Relaxed structures: F-43m CuI(110) on I-42d CuInSe2(110)

2 cells of CuI(110) on 1 of CuInSe2(110), with [1-12] along [1-11]; the film is strained by −3.0% and −3.3% in the plane and +3.3% along its normal. The learned potential PET-MAD placed the film on the substrate, for up to three pairs of terminations. DFT then relaxed up to 6 Å on each side of the interface, with the rest of the substrate held and the rest of the film rigid, and the same atoms of each slab alone.

The interface (29 Cu, 18 I, 11 In and 22 Se atoms), relaxed in r2SCAN+rVV10:
80
Lattice="7.1032 0 0 -2.3901 6.689 0 0 0 53.76" pbc="T T F"
Se 2.552 0.927 6.627
Se 4.715 4.078 6.794
Cu 2.667 3.074 7.515
In -1.908 6.515 7.498
Cu 3.309 0.126 8.736
Se 1.193 4.343 8.839
In 5.916 3.265 8.94
Se 5.732 0.689 9.071
Se 2.285 0.762 10.839
Cu 4.705 6.684 10.946
In 2.359 3.377 10.963
Se 4.801 4.273 11.097
Se 5.988 0.937 12.887
In 3.552 0 13.011
Cu -1.195 3.345 13.011
Se 1.099 4.08 13.135
Se 4.65 4.08 14.933
In 0 0 15.057
Cu 2.357 3.345 15.057
Se 2.436 0.937 15.18
Se 1.241 4.282 16.979
Cu 3.552 0 17.102
In -1.195 3.345 17.102
Se 5.845 0.735 17.226
Se 2.294 0.735 19.024
Cu 0 0 19.148
In 2.357 3.345 19.148
Se 4.793 4.282 19.272
Se 5.988 0.937 21.07
In 3.552 0 21.194
Cu -1.195 3.345 21.194
Se 1.099 4.08 21.317
Se 4.652 4.088 23.112
In 0.001 0.007 23.23
Cu 2.36 3.338 23.236
Se 2.434 0.934 23.364
Se 1.252 4.322 25.135
Cu 3.508 0.048 25.332
In -1.159 3.353 25.254
Se 5.814 0.754 25.377
In 2.458 3.163 27.113
Cu 0.087 0.01 27.158
Se 2.351 0.641 27.321
Se 4.779 4.308 27.402
Cu 3.471 0.154 29.303
Cu 5.771 3.365 29.306
I 5.962 0.804 29.415
I 1.148 4.208 29.514
Cu 7.074 0.035 31.575
I 2.422 0.8 31.599
Cu 2.348 3.357 31.625
I 4.781 4.152 31.59
Cu 3.541 0.031 33.773
I 5.981 0.806 33.776
Cu 5.885 3.365 33.769
I 1.221 4.157 33.789
Cu 7.093 0.024 35.954
I 2.429 0.807 35.954
Cu 2.346 3.369 35.954
I 4.786 4.152 35.954
Cu 3.541 0.024 38.14
I 5.981 0.807 38.14
Cu 5.898 3.369 38.14
I 1.234 4.152 38.14
Cu 7.093 0.024 40.326
I 2.429 0.807 40.326
Cu 2.346 3.369 40.326
I 4.786 4.152 40.326
I 5.955 0.828 42.487
I 1.209 4.173 42.487
Cu 3.505 0.053 42.554
Cu 5.862 3.397 42.554
I 2.34 0.879 44.654
I 4.697 4.224 44.654
Cu 6.848 0.208 44.838
Cu 2.101 3.552 44.838
Cu -0.537 2.893 45.806
Cu 1.819 6.237 45.806
I 5.972 0.809 47.133
I 1.225 4.154 47.133

The strained slab of F-43m CuI(110) alone (18 Cu and 18 I atoms), relaxed in r2SCAN+rVV10:
36
Lattice="7.1032 0 0 -2.3901 6.689 0 0 0 32" pbc="T T F"
I 5.963 0.797 7.006
I 1.218 4.153 7.011
Cu -0.554 2.888 8.323
Cu 1.818 6.227 8.357
Cu 6.846 0.208 9.301
Cu 2.111 3.563 9.302
I 2.336 0.886 9.483
I 4.698 4.224 9.489
Cu 3.505 0.051 11.579
Cu 5.864 3.394 11.589
I 5.955 0.826 11.655
I 1.209 4.173 11.655
Cu 7.093 0.024 13.814
I 2.429 0.807 13.815
Cu 2.346 3.369 13.814
I 4.786 4.152 13.815
Cu 3.541 0.024 16
I 5.981 0.807 16
Cu 5.898 3.369 16
I 1.234 4.152 16
Cu 7.093 0.024 18.186
I 2.429 0.807 18.186
Cu 2.346 3.369 18.186
I 4.786 4.152 18.186
I 5.955 0.828 20.347
I 1.209 4.173 20.347
Cu 3.505 0.053 20.415
Cu 5.862 3.397 20.415
I 2.34 0.879 22.515
I 4.697 4.224 22.515
Cu 6.848 0.208 22.699
Cu 2.101 3.552 22.699
Cu -0.537 2.893 23.667
Cu 1.819 6.237 23.667
I 5.972 0.809 24.994
I 1.225 4.154 24.994
